Relaxed surfaces of Ni2B (Fm-3m)

Miller indices refer to the conventional cell with roughly a = 4.8 Å. A slab's termination, or an adsorbate's site, needn't be the most stable one. Unless it was free, the lattice is the bulk crystal's, which may come from another functional.

A (111) slab with H added as an adsorbate (B9HNi18), relaxed in r2SCAN with the first 15 atoms held:
28
Lattice="0 5.8986 0 -5.1084 2.9493 0 0 0 20.9316" pbc="T T F"
Ni -1.703 0.983 5.797
Ni -3.406 3.932 5.797
Ni 0 3.932 5.797
B 0 0 6.466
B -1.703 2.949 6.466
B -3.406 5.899 6.466
Ni -3.406 1.966 7.135
Ni 0 1.966 7.135
Ni -1.703 4.916 7.135
Ni 0 0 8.542
Ni -1.703 2.949 8.542
Ni -3.406 5.899 8.542
B -3.406 1.966 9.216
B 0 1.966 9.216
B -1.703 4.916 9.216
Ni -3.395 3.926 9.913
Ni -5.108 6.894 9.886
Ni -1.713 6.875 9.886
Ni -0.014 1.974 11.251
Ni -1.682 4.93 11.33
Ni -3.408 7.839 11.33
B -3.353 3.902 11.992
B -0.003 3.949 11.959
B -1.718 6.876 11.959
Ni -1.657 2.923 12.635
Ni -5.094 3.011 12.65
Ni -3.451 5.855 12.65
H -3.982 4.265 13.194

A (111) slab with H added as an adsorbate (B9HNi18), relaxed in r2SCAN with the first 15 atoms held:
28
Lattice="0 5.8986 0 -5.1084 2.9493 0 0 0 20.9316" pbc="T T F"
Ni -1.703 0.983 5.797
Ni -3.406 3.932 5.797
Ni 0 3.932 5.797
B 0 0 6.466
B -1.703 2.949 6.466
B -3.406 5.899 6.466
Ni -3.406 1.966 7.135
Ni 0 1.966 7.135
Ni -1.703 4.916 7.135
Ni 0 0 8.542
Ni -1.703 2.949 8.542
Ni -3.406 5.899 8.542
B -3.406 1.966 9.216
B 0 1.966 9.216
B -1.703 4.916 9.216
Ni -3.401 3.935 9.914
Ni -0.005 3.935 9.885
Ni -1.703 6.876 9.885
Ni -0.018 1.974 11.289
Ni -1.679 4.93 11.331
Ni -3.408 7.846 11.289
B -3.39 3.941 11.995
B -0.005 3.927 11.959
B -1.71 6.88 11.959
Ni -1.696 2.93 12.639
Ni -3.419 5.914 12.639
Ni -5.071 2.971 12.65
H -3.744 3.737 13.295

A (111) slab with H added as an adsorbate (B9HNi18), relaxed in r2SCAN with the first 15 atoms held:
28
Lattice="0 5.8986 0 -5.1084 2.9493 0 0 0 20.9316" pbc="T T F"
Ni -1.703 0.983 5.797
Ni -3.406 3.932 5.797
Ni 0 3.932 5.797
B 0 0 6.466
B -1.703 2.949 6.466
B -3.406 5.899 6.466
Ni -3.406 1.966 7.135
Ni 0 1.966 7.135
Ni -1.703 4.916 7.135
Ni 0 0 8.542
Ni -1.703 2.949 8.542
Ni -3.406 5.899 8.542
B -3.406 1.966 9.216
B 0 1.966 9.216
B -1.703 4.916 9.216
Ni -1.703 0.983 9.882
Ni -3.406 3.932 9.916
Ni 0 3.932 9.882
Ni -0.034 1.986 11.305
Ni -1.669 4.935 11.305
Ni -3.406 7.825 11.305
B -1.703 0.983 11.969
B -3.406 3.932 11.963
B 0 3.932 11.969
Ni -5.083 2.964 12.65
Ni -1.728 2.964 12.65
Ni -3.406 5.87 12.65
H -3.406 3.932 13.291

A (111) slab with CH3 added as an adsorbate (B9CH3Ni18), relaxed in r2SCAN with the first 15 atoms held:
31
Lattice="0 5.8986 0 -5.1084 2.9493 0 0 0 20.9316" pbc="T T F"
Ni -1.703 0.983 5.797
Ni -3.406 3.932 5.797
Ni 0 3.932 5.797
B 0 0 6.466
B -1.703 2.949 6.466
B -3.406 5.899 6.466
Ni -3.406 1.966 7.135
Ni 0 1.966 7.135
Ni -1.703 4.916 7.135
Ni 0 0 8.542
Ni -1.703 2.949 8.542
Ni -3.406 5.899 8.542
B -3.406 1.966 9.216
B 0 1.966 9.216
B -1.703 4.916 9.216
Ni -1.703 0.983 9.881
Ni -3.406 3.932 9.947
Ni 0 3.932 9.881
Ni -0.031 1.984 11.304
Ni -1.672 4.933 11.304
Ni -3.406 7.829 11.304
B -1.703 0.983 11.953
B -3.406 3.932 12.044
B 0 3.932 11.953
Ni -1.689 2.941 12.664
Ni -3.406 5.915 12.664
Ni -0.014 5.891 12.664
C -3.406 3.932 13.78
H -4.286 3.424 14.266
H -2.525 3.425 14.266
H -3.406 4.949 14.266

A (111) slab with CH3 added as an adsorbate (B9CH3Ni18), relaxed in r2SCAN with the first 15 atoms held:
31
Lattice="0 5.8986 0 -5.1084 2.9493 0 0 0 20.9316" pbc="T T F"
Ni -1.703 0.983 5.797
Ni -3.406 3.932 5.797
Ni 0 3.932 5.797
B 0 0 6.466
B -1.703 2.949 6.466
B -3.406 5.899 6.466
Ni -3.406 1.966 7.135
Ni 0 1.966 7.135
Ni -1.703 4.916 7.135
Ni 0 0 8.542
Ni -1.703 2.949 8.542
Ni -3.406 5.899 8.542
B -3.406 1.966 9.216
B 0 1.966 9.216
B -1.703 4.916 9.216
Ni -1.71 1.009 9.892
Ni -3.432 3.926 9.892
Ni -5.068 6.859 9.912
Ni -1.705 4.917 11.196
Ni -0.03 1.891 11.39
Ni -3.355 2.03 11.39
B -5.013 6.827 11.923
B -1.712 1.002 11.976
B -3.427 3.931 11.976
Ni -3.346 5.864 12.605
Ni -1.623 3.221 12.784
Ni -0.196 5.693 12.784
C -1.082 4.557 14.337
H -1.019 3.517 14.709
H -0.15 5.023 14.709
H -1.94 5.053 14.783

A (111) slab with CH3 added as an adsorbate (B9CH3Ni18), relaxed in r2SCAN with the first 15 atoms held:
31
Lattice="0 5.8986 0 -5.1084 2.9493 0 0 0 20.9316" pbc="T T F"
Ni -1.703 0.983 5.797
Ni -3.406 3.932 5.797
Ni 0 3.932 5.797
B 0 0 6.466
B -1.703 2.949 6.466
B -3.406 5.899 6.466
Ni -3.406 1.966 7.135
Ni 0 1.966 7.135
Ni -1.703 4.916 7.135
Ni 0 0 8.542
Ni -1.703 2.949 8.542
Ni -3.406 5.899 8.542
B -3.406 1.966 9.216
B 0 1.966 9.216
B -1.703 4.916 9.216
Ni -1.712 0.989 9.89
Ni -3.397 3.94 9.892
Ni -0.002 3.921 9.893
Ni -0.008 1.915 11.314
Ni -3.431 1.982 11.294
Ni -1.667 4.948 11.312
B -1.723 0.996 11.958
B -0.012 3.901 11.957
B -3.382 3.961 11.959
Ni -1.708 2.95 12.604
Ni -3.409 5.905 12.606
Ni -5.047 8.806 12.755
C -4.606 8.456 14.599
H -3.703 7.886 14.803
H -4.522 3.567 15.007
H -0.376 4.986 14.981
